Relaxed structures: MgS0.3125Se0.6875/Hg0.5Cd0.5S on InP(001)

Each layer is strained to the substrate's lattice, and an alloy is one quasirandom cell.

A superlattice of the two layers (Cd12Hg12Mg24S33Se15), relaxed in r2SCAN:
96
Lattice="8.3226 0 0 0 8.3226 0 0 0 35.0043" pbc="T T T"
Mg 0.003 4.178 0.723
Mg 4.158 4.167 0.75
Mg 0.059 8.304 0.788
Mg 4.105 8.316 0.822
Se 2.067 4.177 2.213
Se 6.255 4.177 2.215
S 2.067 8.304 2.214
Se 6.257 8.305 2.234
Mg 2.015 2.019 3.599
Mg 6.309 2.089 3.682
Mg 6.248 6.232 3.742
Mg 2.075 6.3 3.662
Se 4.135 2.087 5.04
S 4.135 6.237 5.04
S 0.028 2.084 5.052
S 0.027 6.238 5.05
Mg 0.071 4.164 6.414
Mg 0.006 8.32 6.38
Mg 4.155 8.262 6.427
Mg 4.092 4.223 6.468
S 2.069 4.172 7.871
Se 6.255 4.169 7.866
Se 2.068 8.315 7.887
Se 6.255 8.314 7.876
Mg 2.081 2.149 9.291
Mg 2.073 6.176 9.306
Mg 6.241 2.079 9.364
Mg 6.247 6.243 9.376
Se 0.025 2.078 10.829
Se 4.136 2.077 10.83
Se 0.023 6.243 10.829
Se 4.136 6.244 10.832
Mg 0.004 4.168 12.308
Mg 4.155 4.16 12.318
Mg 0.077 8.314 12.336
Mg 4.087 0 12.353
Se 2.073 4.174 13.805
Se 6.248 4.177 13.793
S 2.072 8.308 13.787
Se 6.252 8.307 13.755
Mg 2.011 2.012 15.183
Mg 6.313 2.068 15.23
Mg 2.085 6.308 15.246
Mg 6.237 6.256 15.294
S 0.013 2.086 16.596
Se 4.151 2.068 16.594
S 0.011 6.231 16.578
S 4.15 6.259 16.596
Cd 0.007 4.165 18.087
Cd 4.158 4.214 18.124
Cd 4.165 8.274 18.149
Hg 8.315 8.309 18.1
S 2.071 4.171 19.577
S 6.256 4.192 19.57
S 2.077 8.312 19.602
S 6.243 8.3 19.612
Hg 2.081 2.086 21.078
Hg 6.24 2.095 21.069
Hg 2.078 6.235 21.102
Cd 6.253 6.235 21.096
S 4.163 2.09 22.58
S 8.32 2.084 22.574
S 4.181 6.224 22.574
S 8.312 6.242 22.582
Hg 8.321 0.003 24.075
Cd 4.161 4.16 24.062
Hg 8.316 4.162 24.081
Hg 4.166 8.317 24.064
S 2.097 4.178 25.548
S 6.218 4.16 25.56
S 2.084 8.314 25.566
S 6.241 8.321 25.578
Hg 2.09 2.092 27.045
Cd 6.241 2.085 27.028
Cd 2.084 6.239 27.044
Cd 6.236 6.235 27.036
S 4.185 2.086 28.53
S 8.307 2.099 28.514
S 4.162 6.238 28.515
S 8.319 6.216 28.499
Cd 4.172 4.164 30
Cd 8.315 4.161 30.01
Cd 4.164 8.32 29.981
Hg 8.312 8.315 29.983
S 2.091 0.001 31.453
S 2.085 4.158 31.454
S 6.24 4.175 31.489
S 6.223 8.313 31.474
Hg 2.084 2.078 32.962
Hg 6.237 2.072 32.977
Hg 2.093 6.242 32.959
Cd 6.235 6.254 32.968
S 8.315 6.259 34.438
S 0.009 2.063 34.477
S 4.151 2.061 34.491
S 4.173 6.261 34.471
